Relaxed structures from a DFT study of Te on As's site at the As core of the 90° Shockley partial in GaAs (F-43m)

They can include metastable forms and reference structures, such as a clean host or a free molecule. Learned potentials proposed many of the starting structures, and made any amorphous part.

The defect in the dipole's cell (As287Ga288Te, charge -1), relaxed in r2SCAN:
576
Lattice="19.6274 -19.6999 0.0151 21.968 19.6999 -0.0305 0 0 16.0337" pbc="T T T"
Ga 22.723 -15.995 0.01
As 15.683 -13.532 0.008
As 22.625 -13.538 0.01
Ga 18.003 -12.711 0.012
Ga 24.906 -12.676 0.004
As 10.976 -10.26 0.018
As 17.968 -10.252 0.011
As 24.878 -10.234 0.006
Ga 20.287 -9.438 0.011
As 20.314 -6.982 0.015
As 27.2 -6.988 0.01
Ga 22.629 -6.16 0.014
Ga 29.504 -6.198 0.025
Ga 8.594 -6.114 0.016
Ga 15.698 -6.143 0.005
As 29.549 -3.756 0.025
As 8.502 -3.658 0.017
As 15.822 -3.687 0.002
As 22.734 -3.707 0.022
Ga 3.812 -2.864 0.01
Ga 18.18 -2.874 0.011
Ga 25.045 -2.877 0.012
As 18.511 -0.43 0.011
As 25.287 -0.431 0.048
Ga 1.119 0.417 0.018
Ga 20.829 0.415 0.005
As 28.128 2.799 0.047
As 35.46 2.822 0.002
As 21.12 2.865 0.013
As 14.354 2.999 -0.004
Ga 16.636 3.748 0.007
Ga 23.445 3.703 0.028
Ga 37.763 3.71 -0.015
As 30.595 6.079 0.024
As 16.707 6.182 0.008
As 23.575 6.161 0.009
Ga 32.934 6.947 -0.009
Ga 18.999 6.991 0.003
Ga 25.899 6.997 0.027
As 12.131 9.415 -0.013
As 19.021 9.437 0
As 25.941 9.452 0.003
Ga 14.428 10.209 0.02
Ga 21.316 10.266 -0.006
Ga 28.272 10.262 0.008
As 21.28 12.719 -0.017
As 28.246 12.726 -0.01
Ga 16.686 13.468 -0.018
Ga 23.581 13.545 -0.017
Ga 18.855 16.797 -0.027
As 3.457 -0.414 0.077
Ga 7.908 0.4 0.059
Ga 30.543 3.58 0.069
As 14.404 12.645 0.05
Ga 31.851 -3.013 0.16
Ga 13.879 0.618 0.276
As 32.368 -0.618 0.593
Ga 11.636 0.612 1.309
As 34.676 -0.604 1.71
Ga 12.175 -6.051 1.944
As 12.235 -3.569 1.855
As 10.964 2.933 1.9
As 16.991 -16.817 2.007
Ga 19.291 -15.984 2.014
As 19.173 -13.532 2.012
As 26.046 -13.504 1.992
Ga 14.467 -12.75 2.012
Ga 21.478 -12.713 2.012
As 14.462 -10.266 2.008
As 21.44 -10.26 2.012
As 28.306 -10.255 1.994
Ga 30.617 -9.505 2.005
Ga 9.814 -9.391 2.026
Ga 16.797 -9.437 2.017
Ga 23.742 -9.431 2.014
As 30.607 -7.082 2.011
As 16.832 -6.97 2.025
As 23.766 -6.981 2.015
As 9.826 -6.898 2.015
Ga 19.169 -6.158 2.022
Ga 26.072 -6.169 2.01
As 5.027 -3.668 2.022
As 19.286 -3.7 2.033
As 26.156 -3.717 2.011
Ga 35.099 -3.012 1.978
Ga 21.619 -2.867 2.026
Ga 28.462 -2.918 2.018
Ga 14.677 -2.812 1.987
As 28.688 -0.458 1.95
As 21.874 -0.413 2.045
Ga 17.486 0.406 2.045
Ga 24.196 0.432 2.03
Ga 39.304 0.431 1.969
As 4.239 2.873 1.999
As 17.705 2.863 2.014
As 24.605 2.873 2.023
Ga 34.144 3.562 1.99
Ga 20.005 3.695 2.022
Ga 26.985 3.679 2.036
Ga 6.492 3.756 1.962
Ga 13.207 3.82 1.974
As 27.073 6.149 2.019
As 34.096 6.067 1.987
As 13.267 6.238 2.004
As 20.122 6.151 2.009
Ga 29.428 6.937 2.032
Ga 8.703 7.015 1.95
Ga 15.572 6.982 2.011
Ga 22.428 6.989 2.012
As 15.581 9.416 2.018
As 22.468 9.447 2.002
As 29.46 9.428 2.008
Ga 17.869 10.24 2.004
Ga 24.78 10.281 2.006
As 17.834 12.685 1.996
As 24.759 12.739 1.993
Ga 20.117 13.523 1.989
Ga 27.078 13.572 1.997
As 20.015 15.974 1.973
Ga 22.291 16.816 1.974
As 21.982 19.273 1.984
Ga 32.89 -6.293 2.094
Ga 7.346 -2.789 2.063
As 15.197 -0.402 2.068
Ga 4.654 0.425 2.065
As 31.689 2.748 2.107
As 32.852 -3.865 2.185
As 7.036 -0.336 2.205
Ga 30.966 0.366 2.34
As 11.747 -0.361 3.637
Ga 35.713 0.403 3.823
Ga 11.188 -2.75 3.916
As 38.101 -0.428 3.899
Ga 27.633 0.382 3.947
Ga 9.855 3.805 3.93
As 9.845 6.235 3.947
As 20.445 -16.824 4.015
Ga 22.735 -15.993 4.022
As 15.677 -13.545 4.01
As 22.621 -13.543 4.017
Ga 18 -12.719 4.013
Ga 24.911 -12.719 4.012
As 10.978 -10.264 4.022
As 17.97 -10.261 4.015
As 24.866 -10.274 4.014
Ga 27.161 -9.475 4.004
Ga 13.302 -9.39 4.004
Ga 20.29 -9.442 4.016
As 20.325 -6.985 4.019
As 27.156 -7.044 4.014
As 13.318 -6.901 3.985
Ga 29.466 -6.331 4.013
Ga 22.639 -6.156 4.018
Ga 15.675 -6.112 4.027
Ga 8.672 -6 4.025
As 29.45 -3.919 4.002
As 36.238 -3.762 3.999
As 22.752 -3.701 4.02
As 15.766 -3.647 4.041
As 8.698 -3.493 4.031
Ga 3.789 -2.876 4.016
Ga 18.146 -2.855 4.036
Ga 25.068 -2.877 4.014
As 3.454 -0.421 4.019
As 25.32 -0.422 4.014
Ga 1.139 0.422 3.996
As 28.138 2.818 4.039
As 35.416 2.85 3.973
As 14.275 2.869 3.964
As 21.134 2.871 4.026
As 7.572 3 3.993
Ga 16.57 3.678 4.01
Ga 23.465 3.711 4.021
Ga 37.751 3.696 3.967
As 16.678 6.131 4.012
As 23.585 6.172 4.015
Ga 32.936 6.941 3.999
Ga 12.136 7.018 4.008
Ga 18.975 6.96 4.011
Ga 25.915 7 4.014
As 12.129 9.442 4.012
As 19.009 9.412 4.004
As 25.964 9.468 4.005
Ga 14.439 10.194 4.028
Ga 21.304 10.251 4.005
Ga 28.298 10.304 4.003
As 21.273 12.706 3.994
As 28.305 12.788 3.995
Ga 16.687 13.488 4.001
Ga 23.571 13.537 3.993
As 23.462 15.989 3.981
Ga 18.855 16.819 3.963
As 18.476 -0.41 4.106
Ga 14.044 0.395 4.056
Ga 20.809 0.421 4.074
Ga 30.564 3.598 4.107
As 30.592 6.09 4.058
As 14.425 12.621 4.053
Ga 31.667 -3.048 4.19
Ga 8.071 0.612 4.292
As 31.14 -0.642 4.678
Ga 10.306 0.602 5.333
As 28.875 -0.62 5.798
As 34.812 -0.473 5.874
Ga 39.257 0.417 5.92
As 10.936 2.925 5.912
As 16.965 -16.825 6.004
Ga 19.274 -15.997 6.015
As 19.163 -13.54 6.02
As 26.044 -13.502 6.03
Ga 14.51 -12.704 6.014
Ga 21.471 -12.722 6.022
As 21.433 -10.266 6.023
As 28.309 -10.257 6.009
As 14.485 -10.235 6.004
Ga 30.612 -9.481 6.033
Ga 9.816 -9.391 6.024
Ga 16.817 -9.424 6.018
Ga 23.735 -9.44 6.017
As 30.605 -7.054 6.038
As 16.853 -6.965 6.015
As 23.758 -6.991 6.023
As 9.825 -6.901 6.027
Ga 19.188 -6.154 6.023
Ga 26.065 -6.198 6.022
Ga 12.172 -6.052 6.009
As 26.132 -3.751 6.026
As 5.002 -3.698 6.012
As 19.313 -3.699 6.023
As 12.222 -3.566 6.009
Ga 28.437 -3.025 5.997
Ga 21.651 -2.867 6.029
Ga 35.081 -2.939 5.983
Ga 7.306 -2.809 6.014
As 21.97 -0.418 6.044
Ga 24.293 0.431 6.035
As 4.235 2.878 6.015
As 17.68 2.862 6.024
As 24.61 2.88 6.026
Ga 13.225 3.716 5.978
Ga 19.994 3.69 6.019
Ga 26.971 3.694 6
Ga 34.233 3.68 6.016
Ga 6.498 3.759 6.022
As 20.114 6.148 6.018
As 34.156 6.148 5.999
As 13.252 6.164 5.998
As 27.073 6.16 6.018
Ga 8.708 7.006 5.969
Ga 15.553 6.952 6.015
Ga 22.424 6.982 6.014
Ga 29.417 6.977 6.029
As 15.577 9.389 6.024
As 22.464 9.439 6.009
As 29.454 9.453 6.014
Ga 17.866 10.222 6.006
Ga 24.776 10.268 6.004
As 17.84 12.668 5.994
As 24.749 12.724 5.997
Ga 20.116 13.53 5.993
Ga 27.066 13.548 5.993
As 20.014 15.987 5.972
Ga 22.292 16.828 5.981
As 21.985 19.287 5.962
Ga 32.903 -6.294 6.065
As 32.872 -3.865 6.114
Ga 14.631 -2.782 6.067
As 6.753 -0.4 6.097
Ga 4.475 0.416 6.056
Ga 17.296 0.418 6.099
As 31.908 2.81 6.11
As 14.908 -0.332 6.213
Ga 32.56 0.41 6.342
As 10.197 -0.386 7.641
Ga 10.811 -2.773 7.916
Ga 35.927 0.369 7.872
Ga 9.869 3.775 7.932
As 20.432 -16.825 8.024
Ga 22.722 -15.995 8.028
As 15.685 -13.532 8.021
As 22.625 -13.537 8.027
Ga 18.005 -12.709 8.027
Ga 24.906 -12.675 8.021
As 10.983 -10.248 8.032
As 17.972 -10.249 8.027
As 24.879 -10.233 8.023
Ga 13.318 -9.412 8.013
Ga 20.293 -9.433 8.028
Ga 27.183 -9.431 8.013
As 20.327 -6.974 8.032
As 27.204 -6.986 8.028
As 13.354 -6.94 7.991
Ga 22.646 -6.151 8.032
Ga 29.513 -6.204 8.042
Ga 8.594 -6.113 8.032
Ga 15.704 -6.138 8.022
As 29.566 -3.753 8.035
As 36.241 -3.794 7.968
As 8.501 -3.658 8.034
As 15.828 -3.683 8.02
As 22.77 -3.692 8.036
Ga 3.811 -2.864 8.028
Ga 18.188 -2.869 8.031
Ga 25.099 -2.874 8.04
As 18.526 -0.425 8.034
As 25.505 -0.428 7.97
As 38.234 -0.437 7.955
Ga 1.113 0.417 8.035
Ga 20.851 0.415 8.03
Ga 27.904 0.385 7.982
As 28.2 2.841 7.964
As 35.459 2.819 7.992
As 7.627 2.88 8.003
As 21.124 2.868 8.025
As 14.351 3.001 8.016
Ga 23.449 3.707 8.014
Ga 37.762 3.707 7.991
Ga 16.632 3.753 8.027
As 30.608 6.116 8.021
As 9.838 6.208 7.969
As 16.704 6.186 8.027
As 23.576 6.163 8.022
Ga 12.134 6.987 8
Ga 18.995 6.995 8.02
Ga 25.902 6.993 8.01
Ga 32.951 6.964 8.005
As 12.129 9.417 8.012
As 19.019 9.44 8.017
As 25.942 9.449 8.013
Ga 14.434 10.188 8.025
Ga 21.314 10.27 8.01
Ga 28.272 10.264 8.02
As 14.415 12.616 8.045
As 21.279 12.722 8.001
As 28.246 12.727 8.007
Ga 16.688 13.465 7.99
Ga 23.58 13.548 8.001
As 23.475 16.001 7.989
Ga 18.857 16.799 7.977
As 3.453 -0.414 8.094
Ga 7.908 0.4 8.077
Ga 30.607 3.637 8.066
Ga 31.881 -3.031 8.171
Ga 13.872 0.621 8.298
As 32.448 -0.637 8.576
Ga 11.633 0.613 9.329
As 34.713 -0.623 9.741
As 12.237 -3.566 9.872
As 10.962 2.934 9.919
Ga 26.924 3.72 9.874
As 16.983 -16.818 10.02
Ga 19.286 -15.985 10.029
As 19.173 -13.532 10.029
As 26.045 -13.502 10.01
Ga 14.484 -12.736 10.028
Ga 21.478 -12.711 10.029
As 14.473 -10.255 10.024
As 21.444 -10.256 10.03
As 28.304 -10.251 10.015
Ga 30.609 -9.49 10.029
Ga 9.82 -9.385 10.04
Ga 16.807 -9.429 10.033
Ga 23.747 -9.425 10.032
As 30.599 -7.065 10.044
As 16.843 -6.961 10.041
As 23.779 -6.974 10.034
As 9.828 -6.894 10.031
Ga 19.181 -6.151 10.037
Ga 26.087 -6.158 10.034
Ga 12.178 -6.047 9.96
As 5.025 -3.669 10.041
As 19.308 -3.691 10.046
As 26.199 -3.703 10.043
Ga 35.124 -3.035 9.987
Ga 21.649 -2.861 10.038
Ga 14.679 -2.809 10.002
As 28.873 -0.468 10.032
As 21.98 -0.411 10.03
Ga 24.354 0.4 9.995
Ga 39.28 0.427 9.979
As 4.237 2.873 10.017
As 17.708 2.867 10.03
As 24.603 2.864 10.014
Ga 34.195 3.585 9.995
Ga 20.01 3.7 10.033
Ga 6.49 3.758 9.98
Ga 13.205 3.823 9.993
As 34.118 6.086 10
As 13.266 6.24 10.024
As 20.121 6.155 10.025
As 27.084 6.167 10.014
Ga 29.451 6.945 10.034
Ga 8.702 7.019 9.969
Ga 15.57 6.986 10.031
Ga 22.426 6.991 10.022
As 15.578 9.419 10.038
As 22.467 9.448 10.018
As 29.464 9.433 10.024
Ga 17.865 10.243 10.021
Ga 24.781 10.276 10.018
As 17.829 12.689 10.011
As 24.759 12.735 10.01
Ga 20.112 13.526 10.005
Ga 27.077 13.57 10.015
As 20.007 15.977 9.987
Ga 22.284 16.818 9.99
As 21.967 19.274 9.996
Ga 32.904 -6.34 10.084
Ga 28.526 -2.924 10.062
Ga 7.344 -2.79 10.081
As 15.198 -0.399 10.083
Ga 4.651 0.425 10.083
Ga 17.486 0.41 10.058
As 31.77 2.788 10.078
As 32.902 -3.935 10.153
As 7.033 -0.336 10.222
Ga 31.21 0.385 10.366
As 11.747 -0.361 11.655
Ga 11.188 -2.75 11.933
As 38.098 -0.43 11.925
Ga 35.707 0.395 11.868
Ga 9.853 3.807 11.947
As 20.441 -16.822 12.032
Ga 22.732 -15.991 12.038
As 15.679 -13.546 12.028
As 22.622 -13.54 12.034
Ga 18.001 -12.719 12.032
Ga 24.913 -12.711 12.029
As 17.973 -10.26 12.032
As 24.873 -10.264 12.033
As 10.992 -10.244 12.04
Ga 27.167 -9.452 12.024
Ga 13.315 -9.377 12.021
Ga 20.292 -9.441 12.034
As 20.328 -6.985 12.036
As 27.172 -7.018 12.04
As 13.325 -6.892 12.001
Ga 22.643 -6.158 12.038
Ga 29.471 -6.248 12.046
Ga 15.682 -6.106 12.042
Ga 8.672 -6.001 12.042
As 36.238 -3.768 12.026
As 22.76 -3.706 12.039
As 8.698 -3.494 12.047
Ga 3.784 -2.876 12.032
Ga 18.155 -2.851 12.043
As 3.446 -0.421 12.034
As 25.367 -0.448 12.044
Ga 1.129 0.422 12.01
As 35.419 2.846 11.998
As 14.278 2.869 11.979
As 21.146 2.869 12.031
As 7.571 3 12.01
Ga 16.572 3.683 12.026
Ga 23.475 3.711 12.032
Ga 37.751 3.692 11.989
As 16.677 6.137 12.032
As 9.844 6.237 11.964
As 23.584 6.169 12.025
Ga 12.134 7.024 12.025
Ga 18.975 6.963 12.028
Ga 25.91 6.99 12.025
Ga 32.974 6.971 12.017
As 12.127 9.448 12.03
As 19.006 9.415 12.021
As 25.967 9.46 12.017
Ga 21.302 10.253 12.021
Ga 28.3 10.299 12.022
As 21.269 12.707 12.011
As 28.305 12.784 12.012
Ga 16.682 13.485 12.021
Ga 23.568 13.535 12.009
As 23.456 15.988 11.997
Ga 18.851 16.818 11.984
As 29.522 -3.834 12.075
As 15.773 -3.641 12.053
Ga 31.803 -3.018 12.128
Ga 25.08 -2.896 12.052
As 18.504 -0.407 12.1
Ga 27.754 0.103 12.138
Ga 14.044 0.396 12.07
Ga 20.85 0.415 12.051
Te 28.191 2.82 12.069
Ga 30.835 3.683 12.138
As 30.626 6.138 12.077
Ga 14.437 10.199 12.052
As 14.419 12.623 12.078
Ga 8.071 0.612 12.308
As 31.42 -0.683 12.468
Ga 10.306 0.603 13.349
Ga 39.257 0.415 13.945
As 10.937 2.926 13.927
As 16.962 -16.827 14.029
Ga 19.272 -15.997 14.035
As 19.164 -13.541 14.039
As 26.045 -13.499 14.047
Ga 14.512 -12.705 14.033
Ga 21.472 -12.72 14.04
As 21.436 -10.264 14.041
As 28.31 -10.252 14.025
As 14.485 -10.236 14.022
Ga 30.61 -9.466 14.048
Ga 9.819 -9.391 14.046
Ga 16.816 -9.425 14.034
Ga 23.738 -9.432 14.035
As 16.85 -6.966 14.031
As 23.765 -6.983 14.044
As 9.826 -6.901 14.044
Ga 19.184 -6.156 14.037
Ga 26.071 -6.166 14.045
Ga 12.173 -6.052 14.026
As 5.001 -3.7 14.027
As 19.305 -3.701 14.035
As 12.224 -3.565 14.025
Ga 21.641 -2.873 14.04
Ga 35.09 -2.941 14.021
Ga 7.306 -2.81 14.03
As 34.868 -0.478 13.95
As 21.949 -0.422 14.044
As 4.234 2.879 14.03
As 17.687 2.861 14.035
Ga 13.227 3.716 13.993
Ga 20.004 3.685 14.032
Ga 6.497 3.761 14.038
As 20.117 6.145 14.031
As 34.16 6.145 14.023
As 13.254 6.164 14.012
As 27.067 6.193 14.048
Ga 8.708 7.011 13.985
Ga 15.552 6.959 14.037
Ga 22.426 6.978 14.034
As 22.465 9.435 14.023
As 29.456 9.448 14.034
Ga 17.864 10.225 14.026
Ga 24.778 10.26 14.021
As 17.836 12.669 14.016
As 24.75 12.718 14.011
Ga 20.112 13.531 14.012
Ga 27.065 13.547 14.01
As 20.009 15.987 13.995
Ga 22.289 16.827 14.001
As 21.985 19.287 13.983
As 30.603 -7.039 14.055
Ga 32.9 -6.271 14.094
As 32.874 -3.848 14.14
As 26.171 -3.723 14.061
Ga 28.461 -2.859 14.057
Ga 14.635 -2.782 14.079
As 28.976 -0.487 14.127
As 6.752 -0.401 14.112
Ga 4.473 0.416 14.07
Ga 17.309 0.416 14.098
Ga 24.269 0.408 14.052
As 24.58 2.87 14.053
Ga 34.252 3.675 14.053
Ga 29.431 6.969 14.073
As 15.573 9.399 14.052
As 14.917 -0.332 14.221
As 31.939 2.782 14.175
Ga 26.887 3.757 14.219
Ga 32.583 0.358 14.283
As 10.197 -0.386 15.656
Ga 10.812 -2.773 15.932
Ga 27.618 0.337 15.934
Ga 35.96 0.385 15.917
Ga 9.87 3.775 15.947
As 20.434 -16.825 16.041
Ga 13.311 -9.42 16.03
Ga 27.181 -9.431 16.029
As 13.349 -6.946 16.009
As 36.237 -3.794 16.008
As 38.253 -0.439 15.993
As 7.628 2.881 16.018
As 9.839 6.208 15.983
Ga 12.137 6.986 16.012
As 23.477 15.999 16.004
